Relaxed structures from a DFT study of these cases:
- MoOF4 adsorbed on a disordered RuO2 layer on Ru(0001), with 3.8 OH per nm² (a model of ruthenium's native oxide)
- the reaction MoOF4 → MoOF3* + F* on a disordered RuO2 layer on Ru(0001), with 3.8 OH per nm² (a model of ruthenium's native oxide)
- the reaction O-H* + MoOF4 → O-MoOF3* + HF on a disordered RuO2 layer on Ru(0001), with 3.8 OH per nm² (a model of ruthenium's native oxide)

They can include metastable forms and reference structures, such as a clean host or a free molecule. Learned potentials proposed many of the starting structures, and made any amorphous part.

A slab (F4H6MoO36Ru91, net moment 1.4 μB), relaxed in r2SCAN+rVV10 with the first 25 atoms held:
138
Lattice="13.485 0 0 -6.7425 11.6784 0 0 0 27.5" pbc="T T F"
Ru 1.348 0.779 6
Ru 4.045 0.779 6
Ru 6.742 0.779 6
Ru 9.44 0.779 6
Ru 12.136 0.779 6
Ru 0 3.114 6
Ru 2.697 3.114 6
Ru 5.394 3.114 6
Ru 8.091 3.114 6
Ru 10.788 3.114 6
Ru -1.348 5.45 6
Ru 1.348 5.45 6
Ru 4.045 5.45 6
Ru 6.742 5.45 6
Ru 9.44 5.45 6
Ru -2.697 7.786 6
Ru 0 7.786 6
Ru 2.697 7.786 6
Ru 5.394 7.786 6
Ru 8.091 7.786 6
Ru -4.045 10.121 6
Ru -1.348 10.121 6
Ru 1.348 10.121 6
Ru 4.045 10.121 6
Ru 6.742 10.121 6
Ru 0.003 1.542 8.046
Ru 5.387 1.56 8.026
Ru 1.346 3.894 8.022
Ru 4.043 3.902 8.047
Ru 9.432 3.884 8.012
Ru -2.678 6.234 8.031
Ru -0.017 6.247 8.029
Ru 2.736 6.237 8.048
Ru -4.037 8.539 8.02
Ru 1.356 8.572 8.033
Ru 6.743 8.559 8.017
Ru -5.365 10.912 8.033
Ru 2.68 1.562 8.071
Ru 8.1 1.552 8.068
Ru 10.783 1.55 8.067
Ru -1.356 3.897 8.054
Ru 6.748 3.88 8.063
Ru 5.411 6.205 8.072
Ru 8.075 6.241 8.055
Ru -1.347 8.581 8.08
Ru 4.073 8.588 8.063
Ru -2.696 10.888 8.053
Ru -0.019 10.884 8.074
Ru 2.706 10.892 8.1
Ru 5.387 10.92 8.059
Ru 9.444 5.432 10.033
Ru 1.352 5.52 10.015
Ru 6.699 0.756 10.112
Ru 4.056 0.864 10.121
Ru 5.388 3.078 10.116
Ru 8.105 3.065 10.115
Ru 10.747 3.103 10.054
Ru -0.022 3.191 10.062
Ru 2.624 3.159 10.14
Ru 6.782 5.364 10.149
Ru 5.428 7.686 10.138
Ru -2.678 7.781 10.135
Ru 0.008 7.798 10.114
Ru 2.787 7.784 10.104
Ru 8.182 7.799 10.13
Ru -4.043 10.093 10.09
Ru 6.803 10.252 10.054
Ru 1.3 0.827 10.167
Ru 12.168 0.825 10.186
Ru 9.436 0.86 10.191
Ru -1.288 5.431 10.159
Ru 4.108 5.442 10.157
Ru 1.248 10.031 10.157
Ru -1.339 10.099 10.248
Ru 4.239 10.04 10.256
O 2.64 10.788 11.341
O -0.538 4.236 11.757
O 6.707 0.6 12.05
O 4.024 1.204 12.033
O 8.923 2.275 11.96
O 9.538 5.194 11.95
O 1.265 6.033 11.982
O 5.701 7.331 12.027
O 1.11 1.013 12.138
O 2.273 3.403 12.117
O 8.47 7.757 12.119
O 3.064 7.882 12.076
O -2.401 10.219 12.058
O 11.794 1.133 12.206
Ru 6.758 8.913 12.225
O 4.971 9.889 12.217
Ru -4.056 11.517 12.208
O 6.947 4.798 12.306
Ru 4.144 3.186 12.366
O 4.214 5.207 12.411
Ru 6.354 11.333 12.354
Ru 6.905 2.512 12.476
Ru -0.151 7.47 12.635
Ru 1.836 9.317 12.639
Ru -2.122 5.584 12.677
Ru -2.894 8.265 12.689
O -5.54 10.301 12.82
Ru -0.523 10.49 12.836
Ru 0.902 4.516 13.147
Ru 8.291 5.956 13.242
O 11.046 3.782 13.325
Ru 2.729 6.378 13.257
Ru 5.831 5.963 13.49
O 5.365 2.69 13.593
O -1.218 8.716 13.584
O -0.485 5.841 13.743
Ru 12.077 2.15 13.806
Ru 9.37 2.89 13.785
O -3.319 6.682 13.75
O 1.397 7.781 13.805
O 1.082 10.55 13.822
O 0.152 3.021 14.067
H 5.154 0.728 14.198
H 7.854 0.86 14.188
F 2.699 0.271 14.28
O 12.912 0.345 14.339
O 7.717 1.827 14.252
O 8.516 4.403 14.346
O 7.135 7.109 14.288
O 4.316 6.946 14.425
O -1.505 11.459 14.421
F -3.561 9.47 14.465
O 2.323 4.849 14.594
H 0.314 0.468 14.716
O 10.587 2.015 14.897
H 6.464 4.162 15.031
O 5.744 4.813 14.995
H 4.27 6.595 15.326
H 1.913 5.156 15.414
Mo -2.921 10.836 15.702
F 4.104 0.774 16.547
O -1.947 9.793 16.548
F -4.544 10.702 16.572

A slab (F4H6MoO36Ru91, net moment 2.6 μB), relaxed in r2SCAN+rVV10 with the first 25 atoms held:
138
Lattice="13.485 0 0 -6.7425 11.6784 0 0 0 27.5" pbc="T T F"
Ru 1.348 0.779 6
Ru 4.045 0.779 6
Ru 6.742 0.779 6
Ru 9.44 0.779 6
Ru 12.136 0.779 6
Ru 0 3.114 6
Ru 2.697 3.114 6
Ru 5.394 3.114 6
Ru 8.091 3.114 6
Ru 10.788 3.114 6
Ru -1.348 5.45 6
Ru 1.348 5.45 6
Ru 4.045 5.45 6
Ru 6.742 5.45 6
Ru 9.44 5.45 6
Ru -2.697 7.786 6
Ru 0 7.786 6
Ru 2.697 7.786 6
Ru 5.394 7.786 6
Ru 8.091 7.786 6
Ru -4.045 10.121 6
Ru -1.348 10.121 6
Ru 1.348 10.121 6
Ru 4.045 10.121 6
Ru 6.742 10.121 6
Ru 5.387 1.562 8.028
Ru 1.344 3.899 8.023
Ru 4.035 3.901 8.044
Ru 9.429 3.882 8.013
Ru -2.679 6.23 8.03
Ru -0.017 6.245 8.031
Ru 2.731 6.238 8.05
Ru 1.353 8.567 8.033
Ru 6.747 8.558 8.023
Ru -5.37 10.915 8.031
Ru -2.706 10.89 8.038
Ru 0.009 1.533 8.066
Ru 8.096 1.549 8.067
Ru 10.777 1.547 8.065
Ru 2.665 1.564 8.071
Ru -1.36 3.894 8.053
Ru 6.745 3.885 8.062
Ru 5.41 6.213 8.078
Ru 8.073 6.245 8.058
Ru -4.043 8.538 8.056
Ru -1.355 8.564 8.059
Ru 4.075 8.589 8.07
Ru -0.005 10.894 8.057
Ru 2.71 10.889 8.098
Ru 5.388 10.916 8.059
Ru 9.433 5.417 10.032
Ru 1.348 5.529 10.022
Ru 6.82 10.259 10.038
Ru 6.678 0.749 10.111
Ru 4.034 0.872 10.104
Ru 5.388 3.091 10.105
Ru 8.091 3.06 10.119
Ru 10.738 3.095 10.051
Ru -0.025 3.189 10.063
Ru 2.609 3.17 10.134
Ru 6.771 5.367 10.145
Ru -2.686 7.721 10.133
Ru -0.011 7.799 10.112
Ru 2.774 7.796 10.1
Ru -3.974 10.048 10.114
Ru 1.247 10.03 10.139
Ru -1.303 10.129 10.146
Ru 12.162 0.818 10.167
Ru 9.433 0.85 10.2
Ru -1.298 5.428 10.161
Ru 4.1 5.46 10.16
Ru 5.43 7.703 10.157
Ru 8.157 7.781 10.163
Ru 1.3 0.838 10.25
Ru 4.248 10.069 10.269
O 2.591 10.764 11.387
O -0.574 4.233 11.759
O 9.477 5.025 11.929
O -2.796 9.877 11.85
O 6.558 0.52 12.027
O 4.006 1.321 11.981
O 8.889 2.141 11.957
O 1.189 6.088 11.983
O 2.267 3.497 12.103
O 5.661 7.428 12.1
O 2.98 7.967 12.073
O 11.91 1.182 12.192
O 8.343 7.617 12.185
O 5.065 10.048 12.174
O 1.306 1.092 12.254
Ru 4.134 3.267 12.349
O 6.863 4.857 12.263
Ru 6.775 8.957 12.252
Ru 6.539 11.43 12.314
Ru -3.91 11.531 12.32
O 4.177 5.293 12.4
Ru 6.865 2.396 12.471
Ru -2.161 5.444 12.672
Ru -0.298 7.497 12.656
Ru -3.103 8.044 12.715
Ru 1.669 9.365 12.653
O -5.395 10.347 12.784
Ru -0.846 10.402 12.784
Ru 0.862 4.554 13.144
Ru 2.652 6.454 13.249
Ru 8.286 5.791 13.259
O 11.009 3.674 13.372
O 5.361 2.721 13.549
Ru 5.736 5.984 13.481
O -1.478 8.655 13.59
O -0.562 5.827 13.745
Ru 9.334 2.715 13.788
O -3.387 6.434 13.796
O 1.278 7.816 13.803
O 0.725 10.527 13.791
Ru 12.085 2.092 13.85
O -2.457 11.248 13.858
O 0.127 3.034 14.047
H 7.76 0.685 14.117
H 4.545 0.449 14.174
O 7.672 1.657 14.221
O 12.971 0.314 14.32
O 8.403 4.193 14.321
F 6.39 9.146 14.302
O 4.257 7.017 14.393
O 2.273 4.918 14.588
O 7.233 6.78 14.63
F -4.442 8.753 14.586
H 5.714 11.345 14.822
O 10.555 1.857 14.906
O 5.579 4.748 14.921
H 6.455 4.451 15.224
H 4.222 6.809 15.338
H 1.867 5.229 15.408
Mo 7.626 8.219 15.812
F 7.61 9.954 16.465
F 5.991 7.905 16.649
O 8.679 7.462 16.856

A slab (F4H6MoO36Ru91, net moment 1.4 μB), relaxed in r2SCAN+rVV10 with the first 25 atoms held:
138
Lattice="13.485 0 0 -6.7425 11.6784 0 0 0 27.5" pbc="T T F"
Ru 1.348 0.779 6
Ru 4.045 0.779 6
Ru 6.742 0.779 6
Ru 9.44 0.779 6
Ru 12.136 0.779 6
Ru 0 3.114 6
Ru 2.697 3.114 6
Ru 5.394 3.114 6
Ru 8.091 3.114 6
Ru 10.788 3.114 6
Ru -1.348 5.45 6
Ru 1.348 5.45 6
Ru 4.045 5.45 6
Ru 6.742 5.45 6
Ru 9.44 5.45 6
Ru -2.697 7.786 6
Ru 0 7.786 6
Ru 2.697 7.786 6
Ru 5.394 7.786 6
Ru 8.091 7.786 6
Ru -4.045 10.121 6
Ru -1.348 10.121 6
Ru 1.348 10.121 6
Ru 4.045 10.121 6
Ru 6.742 10.121 6
Ru 5.385 1.563 8.032
Ru 1.344 3.898 8.024
Ru 4.036 3.9 8.047
Ru 9.427 3.881 8.014
Ru -2.679 6.232 8.031
Ru -0.016 6.245 8.032
Ru 2.729 6.237 8.05
Ru 1.35 8.565 8.03
Ru 6.745 8.56 8.021
Ru -5.365 10.914 8.03
Ru -2.706 10.894 8.039
Ru 0.009 1.533 8.065
Ru 10.777 1.548 8.064
Ru 2.666 1.567 8.074
Ru 8.095 1.55 8.067
Ru -1.359 3.894 8.052
Ru 6.745 3.884 8.063
Ru 5.406 6.215 8.074
Ru 8.074 6.246 8.053
Ru -4.04 8.542 8.059
Ru -1.362 8.558 8.063
Ru 4.074 8.59 8.07
Ru -0.003 10.896 8.051
Ru 2.712 10.89 8.096
Ru 5.388 10.918 8.06
Ru 9.431 5.417 10.027
Ru 1.346 5.529 10.023
Ru 6.819 10.26 10.035
Ru 6.673 0.747 10.109
Ru 4.031 0.868 10.108
Ru 5.389 3.092 10.111
Ru 8.083 3.059 10.122
Ru 10.737 3.097 10.05
Ru -0.024 3.187 10.062
Ru 2.61 3.17 10.145
Ru 6.765 5.375 10.133
Ru -2.689 7.71 10.144
Ru -0.015 7.805 10.113
Ru 2.772 7.798 10.099
Ru -3.943 10.038 10.131
Ru 1.251 10.032 10.129
Ru -1.296 10.133 10.121
Ru 1.302 0.838 10.239
Ru 12.16 0.819 10.167
Ru 9.434 0.851 10.2
Ru -1.301 5.429 10.162
Ru 4.097 5.46 10.16
Ru 5.417 7.702 10.158
Ru 8.154 7.781 10.154
Ru 4.245 10.072 10.269
O 2.584 10.761 11.389
O -0.58 4.226 11.758
O 9.469 4.998 11.92
O -2.903 9.835 11.922
O 6.526 0.458 12.014
O 3.993 1.319 11.988
O 8.898 2.093 11.972
O 1.179 6.086 11.983
O 2.256 3.495 12.108
O 5.635 7.434 12.101
O 2.965 7.971 12.074
O 1.293 1.086 12.243
O 11.905 1.182 12.193
O 6.83 4.929 12.217
O 8.313 7.607 12.161
Ru 6.761 8.957 12.228
O 5.054 10.045 12.181
Ru 6.523 11.424 12.317
Ru -3.92 11.534 12.343
Ru 4.125 3.272 12.358
O 4.163 5.3 12.401
Ru 6.879 2.298 12.492
Ru -0.331 7.494 12.649
Ru 1.64 9.356 12.641
Ru -2.171 5.423 12.669
Ru -3.185 8.033 12.849
O -5.415 10.342 12.794
Ru -0.9 10.345 12.78
Ru 0.854 4.551 13.143
Ru 8.27 5.786 13.229
Ru 2.637 6.459 13.252
O 11.001 3.666 13.388
O 5.381 2.698 13.523
Ru 5.732 5.998 13.49
O -1.501 8.62 13.637
O -0.578 5.822 13.738
Ru 9.337 2.68 13.797
O -3.388 6.355 13.84
O 1.252 7.812 13.796
O 0.686 10.506 13.776
Ru 12.079 2.088 13.857
O -2.477 11.242 13.874
O 0.122 3.029 14.046
H 7.788 0.606 14.132
H 4.551 0.44 14.178
O 7.695 1.579 14.229
O 8.339 4.141 14.242
O 12.966 0.31 14.33
F 6.424 9.145 14.342
O 4.249 7.054 14.373
O -4.391 8.637 14.514
O 2.263 4.92 14.587
O 7.265 6.758 14.632
H 5.698 11.362 14.845
O 10.562 1.844 14.93
O 5.55 4.748 14.911
H 4.24 6.935 15.333
H 1.855 5.225 15.409
H 6.354 4.728 15.454
Mo 7.766 8.328 15.612
F 7.692 10.014 16.368
F 6.155 7.902 16.552
F 8.749 7.548 16.951

A slab (F4H6MoO36Ru91, net moment 1.2 μB), relaxed in r2SCAN+rVV10 with the first 25 atoms held:
138
Lattice="13.485 0 0 -6.7425 11.6784 0 0 0 27.5" pbc="T T F"
Ru 1.348 0.779 6
Ru 4.045 0.779 6
Ru 6.742 0.779 6
Ru 9.44 0.779 6
Ru 12.136 0.779 6
Ru 0 3.114 6
Ru 2.697 3.114 6
Ru 5.394 3.114 6
Ru 8.091 3.114 6
Ru 10.788 3.114 6
Ru -1.348 5.45 6
Ru 1.348 5.45 6
Ru 4.045 5.45 6
Ru 6.742 5.45 6
Ru 9.44 5.45 6
Ru -2.697 7.786 6
Ru 0 7.786 6
Ru 2.697 7.786 6
Ru 5.394 7.786 6
Ru 8.091 7.786 6
Ru -4.045 10.121 6
Ru -1.348 10.121 6
Ru 1.348 10.121 6
Ru 4.045 10.121 6
Ru 6.742 10.121 6
Ru 5.385 1.563 8.031
Ru 1.344 3.898 8.024
Ru 4.036 3.9 8.046
Ru 9.428 3.882 8.014
Ru -2.679 6.232 8.031
Ru -0.016 6.245 8.032
Ru 2.73 6.237 8.05
Ru 1.35 8.565 8.03
Ru 6.746 8.56 8.021
Ru -5.365 10.915 8.03
Ru -2.706 10.894 8.039
Ru 0.009 1.533 8.065
Ru 8.095 1.55 8.067
Ru 10.777 1.548 8.065
Ru 2.666 1.567 8.074
Ru -1.359 3.894 8.052
Ru 6.745 3.884 8.062
Ru 5.407 6.214 8.075
Ru 8.073 6.246 8.053
Ru -4.04 8.542 8.058
Ru -1.362 8.559 8.063
Ru 4.074 8.59 8.07
Ru -0.003 10.896 8.052
Ru 2.711 10.89 8.096
Ru 5.388 10.918 8.06
Ru 9.432 5.418 10.027
Ru 1.347 5.529 10.023
Ru 6.82 10.261 10.035
Ru 6.674 0.747 10.109
Ru 4.031 0.868 10.107
Ru 5.387 3.093 10.109
Ru 8.086 3.06 10.121
Ru 10.737 3.097 10.05
Ru -0.024 3.187 10.063
Ru 2.611 3.171 10.144
Ru 6.766 5.372 10.136
Ru -2.689 7.711 10.144
Ru -0.015 7.804 10.114
Ru 2.773 7.798 10.099
Ru -3.946 10.038 10.129
Ru 1.251 10.032 10.131
Ru -1.297 10.134 10.125
Ru 1.301 0.839 10.239
Ru 12.161 0.819 10.167
Ru 9.434 0.852 10.2
Ru -1.301 5.43 10.161
Ru 4.098 5.46 10.16
Ru 5.419 7.701 10.157
Ru 8.155 7.78 10.153
Ru 4.246 10.071 10.268
O 2.586 10.763 11.388
O -0.577 4.231 11.758
O 9.475 5.005 11.92
O -2.895 9.84 11.916
O 6.532 0.473 12.016
O 3.994 1.319 11.987
O 8.892 2.106 11.967
O 1.183 6.089 11.984
O 2.259 3.497 12.109
O 5.644 7.426 12.099
O 2.968 7.973 12.073
O 1.292 1.086 12.244
O 11.904 1.18 12.192
O 6.839 4.907 12.229
O 8.318 7.606 12.161
Ru 6.763 8.954 12.228
O 5.055 10.041 12.18
Ru 6.524 11.422 12.317
Ru -3.92 11.534 12.34
Ru 4.127 3.271 12.36
O 4.167 5.298 12.403
Ru 6.872 2.321 12.486
Ru -0.326 7.498 12.649
Ru 1.645 9.361 12.643
Ru -2.167 5.428 12.67
Ru -3.178 8.036 12.844
O -5.414 10.341 12.793
Ru -0.894 10.356 12.78
Ru 0.858 4.555 13.143
Ru 8.275 5.786 13.232
Ru 2.643 6.462 13.252
O 11.004 3.666 13.379
O 5.374 2.698 13.53
Ru 5.738 5.994 13.492
O -1.496 8.628 13.634
O -0.573 5.826 13.738
Ru 9.336 2.689 13.795
O -3.384 6.361 13.84
O 1.258 7.816 13.796
O 0.691 10.513 13.776
Ru 12.082 2.09 13.854
O -2.475 11.244 13.873
O 0.122 3.033 14.047
H 7.779 0.624 14.125
H 4.549 0.443 14.177
O 7.69 1.597 14.225
O 12.967 0.312 14.329
O 8.361 4.155 14.261
F 6.426 9.144 14.341
O 4.258 7.059 14.366
O -4.39 8.641 14.516
O 2.269 4.921 14.586
O 7.268 6.758 14.633
H 5.699 11.367 14.848
O 10.563 1.851 14.925
O 5.56 4.746 14.916
H 4.253 6.963 15.329
H 1.865 5.226 15.41
H 6.337 4.781 15.495
Mo 7.767 8.329 15.611
F 7.688 10.013 16.372
F 6.151 7.9 16.547
F 8.747 7.549 16.953

A slab (F4H6MoO36Ru91, net moment 3.9 μB), relaxed in r2SCAN+rVV10 with the first 25 atoms held:
138
Lattice="13.485 0 0 -6.7425 11.6784 0 0 0 27.5" pbc="T T F"
Ru 1.348 0.779 6
Ru 4.045 0.779 6
Ru 6.742 0.779 6
Ru 9.44 0.779 6
Ru 12.136 0.779 6
Ru 0 3.114 6
Ru 2.697 3.114 6
Ru 5.394 3.114 6
Ru 8.091 3.114 6
Ru 10.788 3.114 6
Ru -1.348 5.45 6
Ru 1.348 5.45 6
Ru 4.045 5.45 6
Ru 6.742 5.45 6
Ru 9.44 5.45 6
Ru -2.697 7.786 6
Ru 0 7.786 6
Ru 2.697 7.786 6
Ru 5.394 7.786 6
Ru 8.091 7.786 6
Ru -4.045 10.121 6
Ru -1.348 10.121 6
Ru 1.348 10.121 6
Ru 4.045 10.121 6
Ru 6.742 10.121 6
Ru 5.387 1.56 8.03
Ru 1.337 3.899 8.026
Ru 4.037 3.902 8.039
Ru 9.433 3.88 8.014
Ru -2.681 6.225 8.023
Ru -0.019 6.245 8.035
Ru 2.729 6.235 8.05
Ru -4.044 8.545 8.042
Ru 1.352 8.568 8.035
Ru 6.744 8.558 8.018
Ru -5.374 10.916 8.038
Ru -2.701 10.888 8.039
Ru 0.004 1.54 8.068
Ru 8.098 1.548 8.067
Ru 10.783 1.544 8.072
Ru 2.669 1.565 8.071
Ru -1.359 3.896 8.059
Ru 6.746 3.881 8.063
Ru 5.412 6.208 8.074
Ru 8.074 6.236 8.055
Ru -1.346 8.57 8.05
Ru 4.074 8.59 8.065
Ru -0.002 10.894 8.06
Ru 2.714 10.887 8.102
Ru 5.393 10.914 8.07
Ru 9.438 5.419 10.037
Ru 1.345 5.527 10.028
Ru 6.683 0.754 10.115
Ru 4.035 0.87 10.103
Ru 5.381 3.088 10.107
Ru 8.099 3.059 10.116
Ru 10.742 3.091 10.057
Ru -0.032 3.188 10.078
Ru 2.605 3.17 10.129
Ru 6.775 5.357 10.149
Ru -2.689 7.737 10.088
Ru 5.429 7.693 10.145
Ru -0.016 7.797 10.113
Ru 2.773 7.794 10.093
Ru 8.166 7.779 10.132
Ru 1.25 10.028 10.147
Ru -3.993 10.065 10.105
Ru 6.825 10.253 10.063
Ru 1.311 0.83 10.209
Ru 9.434 0.848 10.201
Ru 12.169 0.811 10.184
Ru -1.301 5.441 10.171
Ru 4.103 5.456 10.156
Ru -1.301 10.126 10.159
Ru 4.257 10.05 10.282
O 2.609 10.768 11.385
O -0.6 4.282 11.775
O -2.725 9.884 11.818
O 8.882 2.186 11.95
O 6.569 0.566 12.037
O 3.989 1.316 11.978
O 9.504 5.113 11.955
O 1.197 6.087 11.996
O 5.717 7.374 12.047
O 2.241 3.47 12.091
O 8.447 7.653 12.135
O 2.979 7.971 12.059
O 1.293 1.011 12.245
O 11.893 1.116 12.208
Ru 6.824 8.931 12.242
O 5.079 9.954 12.229
Ru 4.11 3.273 12.341
O 6.885 4.79 12.29
Ru -3.914 11.511 12.35
O 4.164 5.299 12.375
Ru 6.517 11.362 12.382
Ru 6.862 2.46 12.456
Ru -2.996 8.037 12.63
Ru -2.152 5.507 12.712
Ru -0.27 7.49 12.678
Ru 1.686 9.375 12.668
Ru -0.807 10.443 12.79
O -5.403 10.264 12.902
Ru 0.871 4.549 13.147
Ru 2.68 6.453 13.239
O 10.999 3.684 13.326
Ru 8.249 5.855 13.268
Ru 5.786 6.008 13.474
O 5.331 2.727 13.573
O -1.43 8.7 13.584
Ru 12.069 2.098 13.824
Ru 9.316 2.785 13.78
O -0.536 5.833 13.779
O -3.392 6.541 13.818
O 1.306 7.829 13.813
O 0.762 10.562 13.798
O -2.457 11.249 13.858
O 0.125 3.018 14.03
H 7.746 0.76 14.121
H 4.527 0.456 14.175
O 7.654 1.731 14.217
O 8.44 4.277 14.336
O 4.288 7.079 14.321
O 12.912 0.303 14.383
O 7.15 6.997 14.365
O 2.389 4.832 14.485
H 5.709 3.875 14.752
O 10.544 1.906 14.886
H 5.523 11.437 14.851
O 5.661 4.81 15.029
H 4.292 6.981 15.29
H 2.201 5.002 15.42
F 5.206 6.777 16.816
F 3.689 4.761 16.928
F 5.749 3.152 17.022
F 7.336 5.304 17.082
Mo 5.532 4.973 17.265
O 5.442 5.048 18.922

A slab (F4H6MoO36Ru91, net moment 5 μB), relaxed in r2SCAN+rVV10 with the first 25 atoms held:
138
Lattice="13.485 0 0 -6.7425 11.6784 0 0 0 27.5" pbc="T T F"
Ru 1.348 0.779 6
Ru 4.045 0.779 6
Ru 6.742 0.779 6
Ru 9.44 0.779 6
Ru 12.136 0.779 6
Ru 0 3.114 6
Ru 2.697 3.114 6
Ru 5.394 3.114 6
Ru 8.091 3.114 6
Ru 10.788 3.114 6
Ru -1.348 5.45 6
Ru 1.348 5.45 6
Ru 4.045 5.45 6
Ru 6.742 5.45 6
Ru 9.44 5.45 6
Ru -2.697 7.786 6
Ru 0 7.786 6
Ru 2.697 7.786 6
Ru 5.394 7.786 6
Ru 8.091 7.786 6
Ru -4.045 10.121 6
Ru -1.348 10.121 6
Ru 1.348 10.121 6
Ru 4.045 10.121 6
Ru 6.742 10.121 6
Ru 5.386 1.56 8.027
Ru 1.335 3.9 8.024
Ru 4.04 3.902 8.04
Ru 9.429 3.879 8.027
Ru -2.676 6.22 8.031
Ru -0.027 6.242 8.041
Ru 2.726 6.236 8.048
Ru 8.08 6.235 8.049
Ru -4.042 8.544 8.033
Ru -1.346 8.568 8.045
Ru 1.353 8.568 8.032
Ru 6.743 8.556 8.012
Ru -5.374 10.917 8.03
Ru -2.703 10.89 8.037
Ru 0.008 1.537 8.076
Ru 10.781 1.541 8.082
Ru 2.669 1.56 8.069
Ru 8.101 1.553 8.078
Ru -1.359 3.903 8.062
Ru 6.747 3.876 8.06
Ru 5.406 6.213 8.065
Ru 4.07 8.595 8.064
Ru -0.002 10.893 8.058
Ru 2.713 10.892 8.108
Ru 5.389 10.917 8.062
Ru 9.435 5.411 10.048
Ru 1.344 5.523 10.025
Ru 6.824 10.251 10.043
Ru 6.678 0.751 10.108
Ru 4.037 0.87 10.11
Ru 5.369 3.087 10.103
Ru 10.743 3.091 10.068
Ru -0.029 3.183 10.076
Ru 2.616 3.171 10.111
Ru 6.768 5.374 10.129
Ru 4.093 5.458 10.147
Ru -2.689 7.734 10.08
Ru 5.427 7.708 10.129
Ru -0.016 7.8 10.111
Ru 2.772 7.795 10.092
Ru 8.167 7.781 10.111
Ru 1.247 10.026 10.147
Ru -3.99 10.059 10.095
Ru 1.317 0.826 10.229
Ru 12.176 0.836 10.2
Ru 9.428 0.851 10.225
Ru 8.111 3.051 10.153
Ru -1.307 5.445 10.245
Ru -1.308 10.121 10.154
Ru 4.25 10.064 10.286
O 2.591 10.764 11.395
O -0.648 4.209 11.791
O -2.738 9.825 11.819
O 6.535 0.549 12.031
O 4.001 1.315 11.99
O 8.826 2.269 12.016
O 9.478 5.051 11.97
O 1.187 6.043 11.99
O 5.653 7.445 12.033
O 2.271 3.481 12.085
O 8.474 7.672 12.099
O 2.96 7.964 12.063
O 1.353 1.035 12.25
O 12.04 1.202 12.192
O 6.801 4.912 12.19
Ru 6.834 8.94 12.229
O 5.107 10.006 12.219
Ru 6.567 11.391 12.331
Ru -3.888 11.495 12.332
Ru 4.138 3.268 12.356
O 4.139 5.3 12.377
Ru 6.827 2.402 12.496
Ru -0.289 7.413 12.648
Ru -2.982 7.962 12.621
Ru 1.649 9.359 12.665
Ru -2.194 5.358 12.79
Ru -0.841 10.412 12.783
O -5.378 10.262 12.875
Ru 0.868 4.494 13.142
Ru 8.189 5.89 13.193
Ru 2.659 6.454 13.243
Ru 5.736 6.043 13.45
O 5.332 2.749 13.603
O 10.95 3.544 13.615
O -1.424 8.648 13.559
O -0.547 5.766 13.789
O -3.432 6.486 13.814
O 1.264 7.809 13.803
O 0.723 10.542 13.793
O 0.197 2.994 13.939
O -2.478 11.21 13.869
Ru 12.16 1.977 13.993
Ru 9.223 2.712 13.972
H 4.51 0.41 14.2
H 7.712 0.676 14.188
O 8.219 4.279 14.162
O 7.571 1.647 14.263
O 7.126 7.096 14.263
O 13.092 0.235 14.35
O 10.432 1.176 14.417
O 4.242 7.031 14.418
O 2.304 4.876 14.552
H 5.817 11.352 14.938
H 6.391 4.294 15.015
O 5.627 4.893 14.958
H 4.199 6.65 15.308
H 1.891 5.148 15.383
F 12.036 2.26 16.029
F 9.392 2.809 16.027
F 8.827 0.188 16.523
F 4.706 11.274 16.473
Mo 10.404 1.153 16.584
O 10.559 1.667 18.153
